Relaxed structures: Pm-3m CoAl(110) on Im-3m W(110)

2 cells of CoAl(110) on 3 of W(110), with [001] along [1-1-1]; the film is strained by −2.9% and −2.9% in the plane and +1.1% along its normal. The learned potential PET-MAD placed the film on the substrate, for up to three pairs of terminations. DFT then relaxed up to 6 Å on each side of the interface, with the rest of the substrate held and the rest of the film rigid, and the same atoms of each slab alone.

The interface (12 Al, 12 Co and 18 W atoms), relaxed in r2SCAN+rVV10:
42
Lattice="2.7356 0 0 0 7.7376 0 0 0 38.4" pbc="T T F"
W 0.913 1.292 7.462
W 0.001 3.872 7.462
W 1.825 6.451 7.462
W 0.001 0.001 9.613
W 1.825 2.58 9.613
W 0.913 5.16 9.613
W 0.912 1.29 11.841
W 0 3.869 11.841
W 1.824 6.448 11.841
W 2.735 0 14.069
W 1.825 2.578 14.074
W 0.909 5.159 14.074
W 0.905 1.297 16.302
W 2.735 3.869 16.301
W 1.829 6.441 16.302
W 2.735 0 18.528
W 1.762 2.542 18.522
W 0.972 5.197 18.522
Al 1.367 0.002 20.848
Co 0.043 1.915 20.776
Al 1.367 3.87 20.821
Co 2.691 5.827 20.776
Al 1.379 1.934 22.818
Co 2.735 3.87 22.835
Al 1.355 5.808 22.818
Co 2.735 0.002 22.873
Al 1.367 0.002 24.868
Co 0 1.939 24.851
Al 1.367 3.871 24.858
Co 2.733 5.802 24.851
Co 2.735 0.002 26.869
Al 1.366 1.936 26.884
Co 2.735 3.871 26.869
Al 1.366 5.805 26.884
Al 1.367 0.002 28.892
Co 2.735 1.936 28.853
Al 1.367 3.87 28.892
Co 2.735 5.805 28.853
Co 0 0.005 30.805
Co 0 3.874 30.805
Al 1.367 1.941 31
Al 1.367 5.81 31

The strained slab of Pm-3m CoAl(110) alone (12 Al and 12 Co atoms), relaxed in r2SCAN+rVV10:
24
Lattice="2.7356 0 0 0 7.7376 0 0 0 24" pbc="T T F"
Al 1.364 0.004 6.818
Al 1.364 3.873 6.818
Co 2.732 1.939 7.023
Co 2.732 5.808 7.023
Co 2.732 0.004 8.979
Al 1.364 1.938 8.951
Co 2.732 3.873 8.979
Al 1.364 5.807 8.951
Al 1.364 0.004 10.97
Co 2.731 1.938 10.988
Al 1.364 3.873 10.97
Co 2.731 5.807 10.988
Co 2.732 0.004 12.994
Al 1.363 1.938 13.009
Co 2.732 3.873 12.994
Al 1.363 5.807 13.009
Al 1.363 0.004 15.018
Co 2.731 1.938 14.978
Al 1.363 3.872 15.018
Co 2.731 5.807 14.978
Co 2.732 0.007 16.93
Co 2.732 3.876 16.93
Al 1.364 1.943 17.125
Al 1.364 5.812 17.125
